Relaxed surfaces of NbO (Pm-3m)

Miller indices refer to the conventional cell with roughly a = 4.2 Å. A slab's termination, or an adsorbate's site, needn't be the most stable one. Unless it was free, the lattice is the bulk crystal's, which may come from another functional.

A (100) slab with F added as an adsorbate (FNb36O36), relaxed in r2SCAN with the first 36 atoms held:
73
Lattice="8.4349 0 0 0 8.4349 0 0 0 25.3236" pbc="T T F"
O 2.109 0 6.162
O 6.326 0 6.162
O 0 2.109 6.162
O 4.217 2.109 6.162
O 2.109 4.217 6.162
O 6.326 4.217 6.162
O 0 6.326 6.162
O 4.217 6.326 6.162
Nb 2.109 2.109 6.268
Nb 6.326 2.109 6.268
Nb 2.109 6.326 6.268
Nb 6.326 6.326 6.268
Nb 2.109 0 8.18
Nb 6.326 0 8.18
Nb 0 2.109 8.18
Nb 4.217 2.109 8.18
Nb 2.109 4.217 8.18
Nb 6.326 4.217 8.18
Nb 0 6.326 8.18
Nb 4.217 6.326 8.18
O 0 0 8.308
O 4.217 0 8.308
O 0 4.217 8.308
O 4.217 4.217 8.308
O 2.109 0 10.357
O 6.326 0 10.357
O 0 2.109 10.357
Nb 2.109 2.109 10.357
O 4.217 2.109 10.357
Nb 6.326 2.109 10.357
O 2.109 4.217 10.357
O 6.326 4.217 10.357
O 0 6.326 10.357
Nb 2.109 6.326 10.357
O 4.217 6.326 10.357
Nb 6.326 6.326 10.357
Nb 6.326 0 12.43
Nb 0.006 2.11 12.433
Nb 4.212 2.11 12.433
Nb 6.326 4.217 12.426
Nb 0.006 6.325 12.433
Nb 4.212 6.325 12.433
O 0.001 0 12.499
Nb 2.109 0 12.452
O 4.217 0 12.499
O 0.001 4.217 12.492
Nb 2.109 4.218 12.456
O 4.216 4.217 12.492
O 6.326 4.217 14.542
O 2.109 0 14.571
O 6.326 0 14.573
O 0.003 2.116 14.565
O 4.215 2.116 14.565
O 2.109 4.218 14.599
O 0.003 6.319 14.565
O 4.215 6.319 14.565
Nb 2.109 2.147 14.694
Nb 6.326 2.1 14.666
Nb 2.109 6.289 14.694
Nb 6.326 6.334 14.666
Nb 2.109 0.002 16.594
Nb 4.247 2.111 16.599
Nb 8.406 2.111 16.599
Nb 6.326 4.217 16.567
Nb 4.247 6.323 16.599
Nb 8.405 6.323 16.599
Nb 6.326 8.434 16.624
Nb 2.109 4.218 16.828
O 0.01 0 17.016
O 4.207 0 17.016
O 4.268 4.217 16.973
O 8.384 4.217 16.973
F 2.109 4.218 18.743

A (100) slab with F added as an adsorbate (FNb36O36), relaxed in r2SCAN with the first 36 atoms held:
73
Lattice="8.4349 0 0 0 8.4349 0 0 0 25.3236" pbc="T T F"
O 2.109 0 6.162
O 6.326 0 6.162
O 0 2.109 6.162
O 4.217 2.109 6.162
O 2.109 4.217 6.162
O 6.326 4.217 6.162
O 0 6.326 6.162
O 4.217 6.326 6.162
Nb 2.109 2.109 6.268
Nb 6.326 2.109 6.268
Nb 2.109 6.326 6.268
Nb 6.326 6.326 6.268
Nb 2.109 0 8.18
Nb 6.326 0 8.18
Nb 0 2.109 8.18
Nb 4.217 2.109 8.18
Nb 2.109 4.217 8.18
Nb 6.326 4.217 8.18
Nb 0 6.326 8.18
Nb 4.217 6.326 8.18
O 0 0 8.308
O 4.217 0 8.308
O 0 4.217 8.308
O 4.217 4.217 8.308
O 2.109 0 10.357
O 6.326 0 10.357
O 0 2.109 10.357
Nb 2.109 2.109 10.357
O 4.217 2.109 10.357
Nb 6.326 2.109 10.357
O 2.109 4.217 10.357
O 6.326 4.217 10.357
O 0 6.326 10.357
Nb 2.109 6.326 10.357
O 4.217 6.326 10.357
Nb 6.326 6.326 10.357
Nb 2.113 0.003 12.444
Nb 0.003 2.113 12.444
Nb 4.211 2.115 12.432
Nb 2.115 4.211 12.432
Nb 6.333 4.214 12.434
Nb 4.214 6.333 12.434
Nb 8.426 6.332 12.43
Nb 6.332 8.426 12.43
O 0.004 0.004 12.495
O 4.221 0.006 12.495
O 0.006 4.221 12.495
O 4.223 4.223 12.496
O 6.328 -0.001 14.554
O 4.215 2.113 14.554
O 8.422 2.111 14.597
O 2.113 4.215 14.554
O 6.339 4.218 14.572
O -0.001 6.328 14.554
O 4.218 6.339 14.572
O 2.111 8.422 14.597
Nb 2.107 2.107 14.674
Nb 6.331 2.115 14.684
Nb 2.115 6.331 14.684
Nb 6.319 6.319 14.659
Nb 4.288 2.129 16.585
Nb 6.354 4.227 16.623
Nb 2.129 4.288 16.585
Nb 8.428 6.304 16.583
Nb 4.227 6.354 16.623
Nb 6.304 8.428 16.583
Nb 2.081 0.036 16.661
Nb 0.036 2.081 16.661
O 8.362 8.362 16.829
O 4.194 0.038 17.024
O 0.038 4.194 17.024
O 4.225 4.225 17.017
F 1.339 1.339 18.268
